BaB2SiTe6 (P1)

This crystal was built from BaB2SiSe6 (P1; itself a constructed crystal) by replacing Se by Te.

How was it computed?
The geometry is from HSE06 (our DFT code, 420 eV cutoff). Values from r2SCAN (our DFT code) and the machine-learned potential PET-MAD-S 1.6 follow a separate relaxation.

Computing times, on virtual CPUs of a shared AMD EPYC server
Method | k-points | One run
HSE06 (our DFT code) | 3×3×3 | 76 s on 2 CPUs
r2SCAN (our DFT code) | 5×5×5 | 3.4 min on 1 CPU
GLLB-SC (GPAW) | 5×5×5 | not given
HLE17 (VASP) | 5×5×5 | not given
M05-2X (VASP) | 3×3×3 | not given
PET-MAD-S 1.6 | n/a | under 1 s on 1 CPU
One run is the wall time to compute the 10-atom cell from scratch, at fixed geometry with those k-points, plus any analysis of its bands, orbitals and charges, which differs between methods. Semilocal runs correct the energies, forces and stresses of HSE06 (our DFT code) for a coarse k-mesh, and a single run's time leaves them out.

Spin-orbit coupling is left out of the properties listed below, though the crystal holds Te. The HSE06 k-mesh is coarse, which can put its gap about 0.05 eV off.

Where are the atoms?
data_BaB2SiTe6
_symmetry_space_group_name_H-M 'P1'
_symmetry_Int_Tables_number 1
_cell_length_a 6.676
_cell_length_b 6.768
_cell_length_c 6.876
_cell_angle_alpha 102.3
_cell_angle_beta 98.61
_cell_angle_gamma 100.67
loop_
_atom_site_label
_atom_site_fract_x
_atom_site_fract_y
_atom_site_fract_z
B1 0.1873 0.6094 0.4365
B2 0.6131 0.4674 0.194
Si1 0.4563 0.2019 0.5987
Te1 0.1196 0.3129 0.5431
Te2 0.306 0.563 0.1452
Te3 0.3928 0.8636 0.7029
Te4 0.5659 0.1499 0.259
Te5 0.7371 0.4255 0.8978
Te6 0.883 0.7198 0.3987
Ba1 0.0124 0.0097 0.014

What does the calculation predict?
Property | Method and value
Band gap (eV) | HSE06 gives 2.02, r2SCAN gives 1.67
Formation energy (eV/atom) | HSE06 gives −0.340, r2SCAN gives −0.344, PET-MAD-S 1.6 gives −0.358
Volume per atom (Å³) | HSE06 gives 29.25, r2SCAN gives 29.58, PET-MAD-S 1.6 gives 29.25
Bulk modulus (GPa) | PET-MAD-S 1.6 gives 29

In HSE06 the gap is indirect. M05-2X typically makes a semiconductor's gap 2.1 eV too wide. The hybrid M05-2X in the program VASP disagrees on the band gap, giving 4.23 eV. PBEsol in our DFT code disagrees on the band gap, giving 1.13 eV.

What is known of its stability?
At 0 K, HSE06 finds no imaginary vibration at the zone centre.